Relaxed crystal structures

NbTe5 (Cmcm), relaxed in optB86b-vdW:
{"group": "Cmcm", "cell": {"a": 3.772, "b": 14.093, "c": 13.991}, "sites": [["Nb", "4c", 0, 0.1999, 0.25], ["Te", "4c", 0, 0.8531, 0.25], ["Te", "8f", 0, 0.3016, 0.0667], ["Te", "8f", 0, 0.4173, 0.6488]]}

LiNb2Te4 (P3m1), relaxed in optB86b-vdW:
{"group": "P3m1", "cell": {"a": 3.7, "c": 15.213}, "sites": [["Li", "1a", 0, 0, 0], ["Nb", "1a", 0, 0, 0.2487], ["Nb", "1b", "1/3", "2/3", 0.7355], ["Te", "1c", "2/3", "1/3", 0.1284], ["Te", "1c", "2/3", "1/3", 0.3675], ["Te", "1c", "2/3", "1/3", 0.6168], ["Te", "1c", "2/3", "1/3", 0.8565]]}

NbTeSe (R3m), relaxed in optB86b-vdW:
{"group": "R3m", "cell": {"a": 3.56, "c": 19.8}, "sites": [["Nb", "3a", 0, 0, 0], ["Te", "3a", 0, 0, 0.4303], ["Se", "3a", 0, 0, 0.2528]]}

NbTeSe (R3m), relaxed in r2SCAN+rVV10:
{"group": "R3m", "cell": {"a": 3.59, "c": 20.101}, "sites": [["Nb", "3a", 0, 0, 0], ["Te", "3a", 0, 0, 0.4283], ["Se", "3a", 0, 0, 0.2549]]}

NbHTe2 (R3m), relaxed in optB86b-vdW:
{"group": "R3m", "cell": {"a": 3.585, "c": 21.915}, "sites": [["Nb", "3a", 0, 0, 0], ["H", "3a", 0, 0, 0.3329], ["Te", "3a", 0, 0, 0.5775], ["Te", "3a", 0, 0, 0.7555]]}

NaNb2Te4 (P3m1), relaxed in optB86b-vdW:
{"group": "P3m1", "cell": {"a": 3.727, "c": 15.697}, "sites": [["Na", "1a", 0, 0, 0], ["Nb", "1a", 0, 0, 0.2642], ["Nb", "1b", "1/3", "2/3", 0.7332], ["Te", "1c", "2/3", "1/3", 0.1488], ["Te", "1c", "2/3", "1/3", 0.3787], ["Te", "1c", "2/3", "1/3", 0.6188], ["Te", "1c", "2/3", "1/3", 0.8489]]}

NbPd2Te3 (P21/m), relaxed in optB86b-vdW:
{"group": "P2_1/m", "cell": {"a": 7.678, "b": 3.752, "c": 10.437, "beta": 103.96}, "sites": [["Pd", "2e", 0.0605, 0.25, 0.4263], ["Pd", "2e", 0.6083, 0.25, 0.089], ["Nb", "2e", 0.2118, 0.25, 0.7045], ["Te", "2e", 0.5758, 0.25, 0.8189], ["Te", "2e", 0.6922, 0.25, 0.4782], ["Te", "2e", 0.9656, 0.25, 0.1625]]}

Nb2PtTe6 (C2/m), relaxed in optB86b-vdW:
{"group": "C2/m", "cell": {"a": 13.694, "b": 3.549, "c": 11.241, "beta": 117.83}, "sites": [["Pt", "2a", 0, 0, 0], ["Nb", "4i", 0.331, 0, 0.719], ["Te", "4i", 0.005, 0, 0.7668], ["Te", "4i", 0.218, 0, 0.1219], ["Te", "4i", 0.3377, 0, 0.4597]]}

NbTe2 (C2/m), relaxed in optB86b-vdW:
{"group": "C2/m", "cell": {"a": 14.713, "b": 3.641, "c": 9.388, "beta": 110.43}, "sites": [["Nb", "2a", 0, 0, 0], ["Nb", "4i", 0.3628, 0, 0.7119], ["Te", "4i", 0.0022, 0, 0.3088], ["Te", "4i", 0.2967, 0, 0.3808], ["Te", "4i", 0.3501, 0, 0.99]]}
